Relaxed structures from a DFT study of Cd on Al's site in GaAl7N8 (Cm)

They can include metastable forms and reference structures, such as a clean host or a free molecule. Learned potentials proposed many of the starting structures, and made any amorphous part.

A periodic cell (Al27CdGa4N32, charge -3), relaxed in r2SCAN:
64
Lattice="-5.0094 -6.2314 -5.3961 5.0094 -6.2314 5.3961 -5.0098 -6.2314 5.3975" pbc="T T T"
Al -5.009 -7.746 -2.669
N -4.399 -9.371 -1.891
Al -2.514 -9.323 -1.825
Al -2.378 -6.259 -1.776
Al -2.394 -3.114 -1.788
N -4.141 -6.574 -1.586
Ga -5.023 -9.3 -0.059
Ga -0.011 -12.43 0.025
N -6.951 -9.307 -0.019
N -1.919 -9.345 -0.022
Al -4.996 -6.244 -0.018
Ga 0.021 -6.246 0.029
N -1.899 -6.224 0.068
N -1.893 -3.122 0.061
Al -0.015 -3.086 0.062
N -4.532 -10.936 0.746
Al -7.418 -10.909 0.899
Al -2.614 -10.895 0.865
Al -2.517 -7.793 0.906
N 0.608 -7.846 0.933
Al -2.512 -4.674 0.919
N 0.625 -4.634 0.928
N 0.611 -1.565 0.949
N -4.4 -7.778 0.973
N -6.857 -14.052 2.663
Al -4.994 -14.036 2.69
N -1.919 -14.035 2.701
N -6.807 -10.914 2.707
Al -4.771 -10.897 2.688
N -2.843 -10.837 2.656
Al -5.037 -7.755 2.718
N -1.911 -7.798 2.712
Al 0.002 -7.819 2.706
N -1.915 -4.672 2.715
Al -0.019 -4.675 2.691
Cd -0.137 -10.987 2.754
N -4.4 -6.22 3.546
N 0.573 -6.22 3.544
N -4.427 -15.585 3.564
Al -2.534 -15.574 3.599
N -4.439 -12.565 3.626
Al -2.461 -12.395 3.56
Al -2.615 -9.323 3.606
Al -2.516 -6.234 3.6
Al 2.467 -6.242 3.57
N -4.547 -9.22 3.698
N 0.803 -9.121 3.684
Al -0.019 -6.264 5.339
Al -4.998 -15.595 5.383
N -1.921 -12.467 5.42
Ga -0.005 -9.36 5.356
N -1.979 -9.34 5.398
N -1.9 -6.277 5.376
N 3.021 -6.229 5.37
N -4.225 -17.091 6.064
Al -2.515 -14.02 6.301
Al -2.5 -10.907 6.296
N 0.606 -10.942 6.328
Al -2.512 -7.785 6.31
Al 2.489 -7.787 6.304
N 0.609 -7.744 6.321
N -1.891 -13.99 8.071
N -1.907 -10.906 8.097
Al -0.008 -10.907 8.098

A periodic cell (Al55CdGa8N64, charge -1), relaxed in r2SCAN:
128
Lattice="-10.0192 -6.2314 0.0014 10.0192 -6.2314 -0.0014 -0.0004 -6.2314 10.7936" pbc="T T T"
N -6.907 -6.232 0.002
Al -4.997 -6.231 0.004
Ga 10.011 -6.231 0.006
Al -2.521 -10.895 0.897
N 0.61 -10.872 0.923
Al 2.513 -10.882 0.885
Al -7.506 -7.813 0.886
N -4.363 -7.756 0.904
Al -2.485 -7.791 0.899
N 0.618 -7.823 0.924
Al 2.519 -7.787 0.905
N 5.608 -7.76 0.914
Al 7.498 -7.8 0.896
N -4.363 -4.707 0.904
Al -2.485 -4.672 0.899
Al 2.518 -4.677 0.906
N 5.608 -4.702 0.914
N 0.617 -4.638 0.924
N 0.61 -1.59 0.922
N 3.204 -10.688 2.568
N -6.816 -8.008 2.569
Al -5.001 -10.911 2.707
N -1.942 -10.872 2.678
Al -0.048 -10.892 2.692
Al 5.029 -10.881 2.683
Al -4.99 -7.813 2.684
N -1.895 -7.788 2.7
Al 0.005 -7.79 2.702
Al 5.018 -7.783 2.706
N 8.077 -7.823 2.677
Al 9.971 -7.802 2.691
N 3.116 -7.75 2.7
N -1.895 -4.675 2.7
Al 0.004 -4.673 2.702
N 3.116 -4.714 2.7
Al -2.443 -12.463 3.595
N 0.276 -12.463 3.6
Cd 2.466 -12.464 3.579
Al -7.488 -9.378 3.579
N -4.4 -9.357 3.61
Al 7.502 -9.352 3.595
Al -2.517 -9.343 3.596
N 0.623 -9.346 3.555
Al 2.531 -9.317 3.578
N 5.619 -9.337 3.609
N -4.395 -6.231 3.557
Al -2.499 -6.232 3.595
N 0.592 -6.231 3.599
Al 2.498 -6.232 3.594
N 5.658 -6.231 3.562
N 0.622 -3.117 3.555
Ga 0.006 -15.569 5.391
N -1.954 -12.463 5.435
Al -0.051 -12.462 5.412
Ga 5.024 -12.462 5.42
N -1.948 -9.351 5.396
Ga 0.005 -9.355 5.391
Al 5.01 -9.351 5.396
N -6.918 -9.348 5.399
Al -5.009 -9.342 5.397
N 3.101 -9.346 5.398
N 8.071 -9.344 5.395
N -1.9 -6.232 5.398
Al 0.004 -6.231 5.397
N 3.051 -6.231 5.395
Ga 5.013 -6.231 5.387
N 3.141 -12.462 5.638
Al -2.52 -14.023 6.31
N 0.61 -13.984 6.321
Al 2.512 -14.027 6.333
Al -7.507 -10.901 6.302
N -4.409 -10.869 6.324
Al -2.519 -10.903 6.31
N 0.61 -10.941 6.321
Al 2.512 -10.898 6.333
N 5.65 -10.855 6.327
Al 7.528 -10.903 6.304
N -4.37 -7.838 6.328
Al -2.491 -7.792 6.305
N 0.616 -7.755 6.319
Al 2.512 -7.792 6.301
N 5.611 -7.824 6.322
N 0.616 -4.707 6.319
N -1.898 -14.02 8.101
Al 0.002 -14.02 8.095
N 3.116 -14.044 8.123
Al -10.014 -10.909 8.1
N -6.913 -10.905 8.098
Al -5.012 -10.904 8.099
N -1.898 -10.907 8.101
Al 0.002 -10.905 8.095
N 3.116 -10.882 8.123
Al 5.012 -10.897 8.095
N 8.129 -10.912 8.098
Al -5.007 -7.798 8.096
N -1.891 -7.784 8.1
Al 0.005 -7.785 8.099
N 3.107 -7.79 8.096
Al 5.007 -7.791 8.098
N 0.629 -12.463 8.949
Al -2.486 -15.58 8.993
N 0.59 -15.581 8.989
Al 2.494 -15.58 8.984
Al -7.495 -12.463 9
N -4.414 -12.463 8.991
Al -2.51 -12.463 8.99
Al 2.53 -12.463 8.986
N 5.599 -12.463 8.987
Al 7.503 -12.463 8.988
N -4.378 -9.353 8.956
Al -2.486 -9.346 8.993
N 0.59 -9.345 8.989
Al 2.494 -9.346 8.984
N 5.641 -9.342 8.954
N 0.627 -6.231 8.96
N -1.895 -15.579 10.789
Al 0.009 -15.582 10.792
N 3.048 -15.563 10.757
N -1.934 -12.463 10.785
Ga 0.016 -12.462 10.787
N 3.104 -12.463 10.789
Al 5.005 -12.463 10.789
N 8.051 -12.463 10.79
Ga -5.023 -9.356 10.789
N 3.048 -9.364 10.758
N -1.895 -9.348 10.789
Al 0.009 -9.343 10.792
Ga 4.996 -9.338 10.787

A periodic cell (Al27CdGa4N32, charge +1, net moment 2 μB), relaxed in HSE06:
64
Lattice="-5.0094 -6.2314 -5.3961 5.0094 -6.2314 5.3961 -5.0098 -6.2314 5.3975" pbc="T T T"
Al -5.052 -7.846 -2.736
Al -2.503 -9.394 -1.779
N -4.383 -9.336 -1.833
N -4.682 -6.23 -1.8
Cd -2.454 -6.23 -1.752
N -6.91 -12.462 0.003
N -6.957 -9.321 -0.018
Ga -5.014 -9.338 0
N -1.902 -9.336 0.006
Ga 0.024 -6.23 0.048
N -1.901 -3.123 0.006
N -1.894 -6.23 0.257
Al -7.527 -10.886 0.829
N -4.381 -10.932 0.896
Al -2.497 -10.905 0.884
N 0.607 -10.873 0.91
N -4.399 -7.763 0.934
N 0.624 -7.831 0.936
N 0.623 -4.629 0.936
N 0.607 -1.587 0.91
Al -2.503 -7.814 0.971
Al -2.503 -4.646 0.971
N -6.83 -14.212 2.558
N -6.83 -10.711 2.558
Al -4.938 -14.035 2.676
N -1.929 -14.022 2.688
Al -4.938 -10.888 2.676
N -1.93 -10.901 2.688
Al -0.043 -10.845 2.66
Al -4.998 -7.786 2.716
N -1.89 -7.813 2.747
Al 0.003 -7.79 2.711
Al 0.003 -4.671 2.711
N -1.89 -4.647 2.746
N -4.409 -15.578 3.603
Al -2.513 -15.57 3.6
N -4.417 -12.462 3.571
Al -2.497 -12.462 3.601
Al -2.513 -9.353 3.6
N 0.627 -9.355 3.563
N -4.409 -9.345 3.602
Al 2.507 -9.298 3.618
N -4.375 -6.23 3.562
Al -2.479 -6.23 3.594
N 0.592 -6.23 3.595
Al 2.489 -6.23 3.599
Al -5.005 -15.565 5.396
N -1.927 -12.461 5.412
Al -5.005 -9.358 5.395
N -1.948 -9.371 5.378
Ga -0.004 -9.353 5.396
Al 0.007 -6.23 5.392
N 3.06 -6.23 5.387
Al -0.033 -12.462 5.475
Al -2.517 -7.806 6.226
Al -2.503 -14.024 6.312
Al -2.503 -10.899 6.312
N 0.61 -10.929 6.33
N 0.628 -7.76 6.292
Al 2.512 -7.787 6.28
N -1.888 -14 8.101
N -1.888 -10.923 8.101
Al 0.012 -10.906 8.112
Ga -0.006 -12.462 10.781

A periodic cell (Al27CdGa4N32, charge -1), relaxed in HSE06:
64
Lattice="-5.0094 -6.2314 -5.3961 5.0094 -6.2314 5.3961 -5.0098 -6.2314 5.3975" pbc="T T T"
Al -5.053 -7.799 -2.701
Al -2.475 -9.367 -1.815
N -4.38 -9.338 -1.838
N -4.719 -6.23 -1.792
Cd -2.539 -6.23 -1.807
Al -2.475 -3.093 -1.815
Ga -10.011 -12.462 0.005
N -6.913 -12.461 0.009
Al -5.008 -12.462 0.002
N -6.957 -9.315 -0.026
Ga -5.012 -9.338 -0.006
N -1.9 -9.34 0.001
N -1.9 -3.12 0.001
N -1.867 -6.23 0.245
Al -7.5 -10.875 0.887
N -4.38 -10.932 0.892
Al -2.503 -10.897 0.886
N 0.613 -10.873 0.923
N -4.4 -7.757 0.931
Al -2.494 -7.796 0.946
N 0.626 -7.837 0.936
Al -2.494 -4.665 0.946
N 0.627 -4.623 0.936
N 0.613 -1.587 0.923
N -6.812 -14.224 2.576
N -6.812 -10.699 2.576
Al -4.978 -14.039 2.684
N -1.943 -14.044 2.676
Al -4.978 -10.884 2.684
N -1.943 -10.879 2.676
Al -0.044 -10.892 2.695
Al -5.008 -7.784 2.713
N -1.893 -7.81 2.741
Al 0.002 -7.796 2.707
N -1.893 -4.651 2.742
Al 0.002 -4.664 2.707
N -4.404 -15.593 3.61
Al -2.519 -15.571 3.597
N -4.382 -12.462 3.56
Al -2.456 -12.461 3.595
Al -2.519 -9.352 3.597
N 0.629 -9.354 3.558
N -4.404 -9.33 3.61
N -4.374 -6.23 3.566
Al -2.477 -6.23 3.601
N 0.588 -6.23 3.595
Al 2.494 -6.23 3.6
Al -5.002 -15.575 5.401
Ga -4.988 -12.461 5.419
N -1.948 -12.462 5.432
Al -0.044 -12.461 5.419
N -1.947 -9.377 5.37
Ga -0.003 -9.354 5.39
Al -5.003 -9.348 5.401
N 3.067 -6.23 5.394
Al -2.503 -14.021 6.32
Al -2.503 -10.903 6.32
N 0.61 -10.935 6.327
Al -2.491 -7.817 6.283
N 0.629 -7.76 6.288
Al 2.507 -7.794 6.282
N -1.895 -13.983 8.112
N -1.895 -10.94 8.112
Al 0.002 -10.908 8.109

A periodic cell (Al27CdGa4N32, net moment 1 μB), relaxed in HSE06:
64
Lattice="-5.0094 -6.2314 -5.3961 5.0094 -6.2314 5.3961 -5.0098 -6.2314 5.3975" pbc="T T T"
Al -5.036 -7.846 -2.728
Al -2.476 -9.38 -1.81
N -4.377 -9.349 -1.835
N -4.699 -6.23 -1.785
Cd -2.451 -6.23 -1.806
Al -2.476 -3.081 -1.81
N -6.909 -12.462 0.006
Al -5.004 -12.461 0.002
N -6.956 -9.316 -0.026
Ga -5.012 -9.345 -0.001
N -1.898 -9.342 0.002
Ga 0.018 -6.23 0.03
N -1.897 -3.118 0.002
N -1.902 -6.23 0.246
Al -7.498 -10.878 0.871
N -4.373 -10.934 0.902
Al -2.491 -10.903 0.885
N 0.619 -10.871 0.913
N -4.396 -7.765 0.936
N 0.629 -7.829 0.931
N 0.628 -4.632 0.932
N 0.619 -1.59 0.913
Al -2.498 -7.814 0.956
Al -2.498 -4.645 0.956
N -6.838 -14.22 2.577
N -6.838 -10.703 2.577
Al -4.987 -14.047 2.677
N -1.919 -14.02 2.688
Al -4.987 -10.876 2.677
N -1.919 -10.903 2.688
Al -0.027 -10.845 2.668
Al -5.007 -7.787 2.718
N -1.891 -7.815 2.74
Al 0.003 -7.785 2.707
Al 0.003 -4.676 2.707
N -1.891 -4.645 2.74
N -4.4 -15.582 3.606
Al -2.511 -15.567 3.599
N -4.413 -12.462 3.559
Al -2.502 -12.462 3.599
Al -2.511 -9.356 3.599
N -4.4 -9.341 3.605
N 0.632 -9.343 3.562
N -4.369 -6.23 3.561
Al -2.472 -6.23 3.598
N 0.594 -6.231 3.599
Al 2.497 -6.23 3.597
Al -5.001 -15.569 5.396
N -1.93 -12.461 5.411
Al -5.001 -9.354 5.395
N -1.946 -9.376 5.37
Ga -0.002 -9.347 5.395
Ga -5.001 -6.23 5.392
N 3.069 -6.23 5.392
Al -0.036 -12.462 5.477
Al -2.493 -14.022 6.32
Al -2.493 -10.901 6.32
N 0.613 -10.927 6.332
Al -2.489 -7.814 6.268
N 0.636 -7.757 6.297
Al 2.518 -7.789 6.281
N -1.893 -13.983 8.11
N -1.892 -10.94 8.11
Al 0.003 -10.905 8.115

A periodic cell (Al27CdGa4N32, charge -3), relaxed in HSE06:
64
Lattice="-5.0094 -6.2314 -5.3961 5.0094 -6.2314 5.3961 -5.0098 -6.2314 5.3975" pbc="T T T"
Al -5.031 -7.761 -2.694
Cd -2.613 -6.209 -1.961
Al -7.519 -9.369 -1.816
N -4.386 -9.339 -1.848
Al -2.471 -9.324 -1.827
Al -2.47 -3.143 -1.832
N -6.974 -9.332 -0.035
Ga -5.033 -9.348 -0.005
N -1.902 -9.319 -0.027
N -1.901 -3.145 -0.03
N -1.849 -6.235 0.164
N -4.339 -10.944 0.837
Al -7.515 -10.924 0.946
Al -2.474 -10.883 0.858
N 0.584 -10.859 0.887
N -4.412 -7.762 0.937
Al -2.498 -7.774 0.9
N 0.603 -7.849 0.926
Al -2.499 -4.693 0.894
N 0.602 -4.614 0.928
N 0.588 -1.603 0.898
N -6.667 -14.31 2.531
N -6.631 -10.578 2.505
N -1.975 -14.134 2.61
N -1.957 -10.802 2.618
Al -4.88 -14.042 2.665
Al 0.019 -10.962 2.711
Al -4.86 -10.877 2.661
Al -5.027 -7.811 2.715
N -1.898 -7.786 2.71
Al -0.01 -7.803 2.689
N -1.902 -4.679 2.707
Al -0.013 -4.661 2.69
N -4.285 -12.463 3.542
N 0.624 -9.353 3.547
N -4.385 -6.235 3.547
N -4.377 -15.612 3.614
Al -2.253 -12.467 3.607
N -4.361 -9.312 3.623
Al -2.495 -9.331 3.585
Al -2.489 -6.233 3.585
N 0.584 -6.231 3.568
Al 2.486 -6.231 3.594
N -0.32 -12.481 3.683
Al -5.013 -15.572 5.379
Ga -4.963 -12.463 5.368
Al -5.01 -9.354 5.381
N -1.96 -9.361 5.371
Ga -0.02 -9.353 5.386
Ga -4.994 -6.233 5.392
N -1.893 -6.231 5.374
Al 0.008 -6.231 5.372
N 3.079 -6.234 5.378
Al -0.132 -12.468 5.474
N -2.039 -12.462 5.575
N 0.656 -7.754 6.238
Al 2.522 -7.816 6.248
Al -2.532 -14.052 6.348
Al -2.533 -10.876 6.349
N 0.596 -10.939 6.332
Al -2.503 -7.77 6.338
N -1.913 -13.991 8.137
N -1.912 -10.93 8.137
Al -0.017 -10.893 8.11

A periodic cell (Al27CdGa4N32, charge +1, net moment 2 μB), relaxed in DD-RSH-CAM:
64
Lattice="-5.0094 -6.2314 -5.3961 5.0094 -6.2314 5.3961 -5.0098 -6.2314 5.3975" pbc="T T T"
Al -5.059 -7.852 -2.742
Al -2.505 -9.402 -1.779
N -4.382 -9.334 -1.834
N -4.695 -6.23 -1.806
Cd -2.44 -6.23 -1.741
N -6.912 -12.462 0.003
N -6.959 -9.322 -0.019
Ga -5.014 -9.337 0.001
N -1.903 -9.335 0.005
N -1.903 -3.125 0.005
Ga 0.026 -6.23 0.057
N -1.884 -6.23 0.275
Al -7.531 -10.885 0.823
N -4.38 -10.933 0.895
Al -2.499 -10.905 0.883
N 0.606 -10.87 0.91
N -4.398 -7.759 0.936
N 0.626 -7.836 0.94
N 0.626 -4.625 0.94
N 0.605 -1.59 0.91
Al -2.502 -7.81 0.973
Al -2.502 -4.65 0.973
N -6.824 -14.227 2.549
N -6.824 -10.696 2.549
Al -4.927 -14.036 2.674
N -1.932 -14.024 2.687
Al -4.927 -10.887 2.674
N -1.932 -10.899 2.687
Al -0.05 -10.84 2.654
Al -4.999 -7.786 2.717
N -1.89 -7.814 2.749
Al 0.003 -7.791 2.711
Al 0.003 -4.669 2.712
N -1.889 -4.646 2.749
N -4.408 -15.578 3.602
Al -2.514 -15.57 3.6
N -4.417 -12.462 3.57
Al -2.496 -12.462 3.6
Al -2.513 -9.353 3.6
N 0.627 -9.358 3.562
N -4.408 -9.345 3.602
Al 2.504 -9.29 3.618
N -4.375 -6.23 3.56
Al -2.48 -6.23 3.593
N 0.592 -6.23 3.595
Al 2.49 -6.23 3.595
Al -5.005 -15.564 5.395
N -1.929 -12.461 5.414
Al -5.005 -9.36 5.394
N -1.949 -9.37 5.378
Ga -0.004 -9.355 5.397
Al 0.006 -6.23 5.392
N 3.058 -6.23 5.386
Al -0.037 -12.462 5.481
Al -2.521 -7.807 6.219
Al -2.504 -14.027 6.313
Al -2.504 -10.896 6.314
N 0.611 -10.933 6.332
N 0.629 -7.758 6.291
Al 2.51 -7.787 6.28
N -1.889 -14 8.102
N -1.888 -10.923 8.102
Al 0.01 -10.906 8.113
Ga -0.006 -12.462 10.781

A periodic cell (Al27CdGa4N32, charge -1), relaxed in DD-RSH-CAM:
64
Lattice="-5.0094 -6.2314 -5.3961 5.0094 -6.2314 5.3961 -5.0098 -6.2314 5.3975" pbc="T T T"
Al -5.055 -7.799 -2.701
Al -2.474 -9.369 -1.817
N -4.379 -9.337 -1.841
N -4.721 -6.23 -1.792
Cd -2.533 -6.23 -1.807
Al -2.474 -3.091 -1.817
Ga -10.008 -12.462 0.005
N -6.913 -12.461 0.01
Al -5.007 -12.462 0.003
N -6.958 -9.314 -0.027
Ga -5.01 -9.337 -0.006
N -1.901 -9.339 0.001
Ga 0.023 -6.23 0.024
N -1.901 -3.121 0.001
N -1.867 -6.23 0.252
Al -7.499 -10.871 0.887
N -4.379 -10.933 0.892
Al -2.504 -10.898 0.887
N 0.614 -10.871 0.925
N -4.4 -7.754 0.932
Al -2.494 -7.794 0.949
N 0.627 -7.839 0.938
Al -2.494 -4.667 0.949
N 0.627 -4.621 0.938
N 0.614 -1.589 0.925
N -6.81 -14.23 2.572
N -6.81 -10.693 2.572
Al -4.979 -14.041 2.682
N -1.944 -14.044 2.676
Al -4.979 -10.882 2.682
N -1.943 -10.879 2.676
Al -0.045 -10.893 2.696
Al -5.007 -7.783 2.712
N -1.893 -7.81 2.743
Al 0.002 -7.797 2.707
Al 0.002 -4.663 2.707
N -1.893 -4.65 2.743
N -4.404 -15.593 3.61
Al -2.52 -15.571 3.597
N -4.385 -12.462 3.557
Al -2.458 -12.461 3.594
Al -2.52 -9.352 3.597
N 0.63 -9.354 3.555
N -4.404 -9.33 3.61
N -4.373 -6.23 3.564
Al -2.477 -6.23 3.602
N 0.588 -6.23 3.595
Al 2.494 -6.23 3.599
Al -5.002 -15.575 5.402
N -1.95 -12.462 5.431
Al -0.046 -12.461 5.418
N -1.949 -9.378 5.369
Ga -0.001 -9.354 5.39
Al -5.002 -9.348 5.402
N 3.066 -6.23 5.394
Al -2.504 -14.021 6.32
Al -2.504 -10.902 6.32
N 0.61 -10.937 6.328
Al -2.49 -7.82 6.283
N 0.63 -7.758 6.288
Al 2.506 -7.794 6.283
N -1.895 -13.981 8.111
N -1.895 -10.942 8.111
Al 0.002 -10.909 8.108

A periodic cell (Al27CdGa4N32, net moment 1 μB), relaxed in DD-RSH-CAM:
64
Lattice="-5.0094 -6.2314 -5.3961 5.0094 -6.2314 5.3961 -5.0098 -6.2314 5.3975" pbc="T T T"
Al -5.045 -7.859 -2.736
Al -2.474 -9.385 -1.812
N -4.374 -9.345 -1.837
N -4.724 -6.23 -1.789
Cd -2.412 -6.23 -1.806
N -6.908 -12.461 0.011
Al -5.001 -12.462 0.004
N -6.955 -9.315 -0.027
Ga -5.01 -9.341 -0.004
N -1.897 -9.341 0.004
Ga 0.017 -6.23 0.036
N -1.897 -3.119 0.004
N -1.897 -6.23 0.257
Al -7.501 -10.872 0.871
N -4.377 -10.932 0.899
Al -2.498 -10.904 0.883
N 0.616 -10.869 0.915
N -4.398 -7.762 0.938
N 0.627 -7.831 0.936
N 0.627 -4.629 0.936
N 0.616 -1.591 0.915
Al -2.498 -7.808 0.959
Al -2.498 -4.652 0.959
N -6.832 -14.234 2.57
N -6.832 -10.689 2.57
Al -4.984 -14.049 2.675
N -1.921 -14.024 2.686
Al -4.984 -10.874 2.675
N -1.921 -10.899 2.686
Al -0.035 -10.833 2.661
Al -5.003 -7.784 2.72
N -1.887 -7.814 2.742
Al 0.007 -7.788 2.71
Al 0.007 -4.672 2.71
N -1.887 -4.647 2.743
N -4.401 -15.584 3.604
Al -2.513 -15.57 3.601
N -4.413 -12.462 3.558
Al -2.504 -12.462 3.595
Al -2.513 -9.353 3.601
N -4.401 -9.339 3.605
N 0.635 -9.347 3.559
Al 2.535 -9.307 3.584
N -4.369 -6.23 3.564
Al -2.474 -6.23 3.602
N 0.592 -6.23 3.598
Al 2.496 -6.23 3.596
Al -4.998 -15.568 5.395
N -1.931 -12.462 5.411
Al -4.999 -9.355 5.395
N -1.946 -9.377 5.369
Ga -0.001 -9.351 5.392
Ga -5.001 -6.23 5.394
N 3.068 -6.23 5.39
Al -0.04 -12.461 5.489
Al -2.499 -14.025 6.319
Al -2.499 -10.898 6.319
N 0.611 -10.93 6.334
Al -2.491 -7.819 6.267
N 0.633 -7.76 6.295
Al 2.512 -7.787 6.279
N -1.889 -13.98 8.107
N -1.889 -10.943 8.107
Al 0.006 -10.908 8.116

A periodic cell (Al27CdGa4N32, charge -3), relaxed in DD-RSH-CAM:
64
Lattice="-5.0094 -6.2314 -5.3961 5.0094 -6.2314 5.3961 -5.0098 -6.2314 5.3975" pbc="T T T"
Al -5.037 -7.764 -2.695
Cd -2.598 -6.21 -1.951
N -4.385 -9.339 -1.851
Al -7.522 -9.368 -1.815
Al -2.469 -9.328 -1.829
Al -2.468 -3.14 -1.834
N -6.975 -9.329 -0.037
Ga -5.031 -9.347 -0.006
N -1.903 -9.319 -0.027
N -1.901 -3.145 -0.03
N -1.844 -6.235 0.18
N -4.34 -10.945 0.838
Al -7.514 -10.919 0.943
Al -2.477 -10.883 0.858
N 0.585 -10.857 0.888
N 0.605 -7.852 0.928
N -4.413 -7.759 0.938
Al -2.498 -7.773 0.903
Al -2.499 -4.694 0.897
N 0.604 -4.612 0.93
N 0.588 -1.605 0.899
N -6.668 -14.316 2.527
N -6.634 -10.574 2.502
N -1.976 -14.135 2.609
N -1.959 -10.801 2.617
Al -4.883 -14.044 2.662
Al 0.012 -10.958 2.709
Al -4.865 -10.875 2.659
Al -5.026 -7.808 2.715
N -1.898 -7.789 2.712
Al -0.01 -7.804 2.689
N -1.902 -4.677 2.71
Al -0.013 -4.661 2.69
N -4.29 -12.463 3.539
N 0.625 -9.353 3.545
N -4.383 -6.234 3.547
N -4.379 -15.613 3.613
Al -2.25 -12.467 3.604
N -4.363 -9.311 3.622
Al -2.498 -9.332 3.585
Al -2.487 -6.233 3.585
N 0.584 -6.231 3.568
Al 2.487 -6.231 3.594
N -0.319 -12.481 3.679
Al -5.012 -15.572 5.38
Ga -4.958 -12.463 5.372
Al -5.008 -9.353 5.382
N -1.961 -9.365 5.368
Ga -0.018 -9.354 5.386
Ga -4.993 -6.233 5.393
N -1.892 -6.232 5.374
Al 0.01 -6.231 5.372
N 3.077 -6.234 5.379
Al -0.134 -12.468 5.471
N -2.039 -12.462 5.572
N 0.656 -7.753 6.238
Al 2.519 -7.815 6.248
Al -2.532 -14.05 6.347
Al -2.533 -10.878 6.348
N 0.595 -10.942 6.333
Al -2.502 -7.775 6.336
N -1.912 -13.989 8.136
N -1.912 -10.933 8.136
Al -0.016 -10.895 8.11
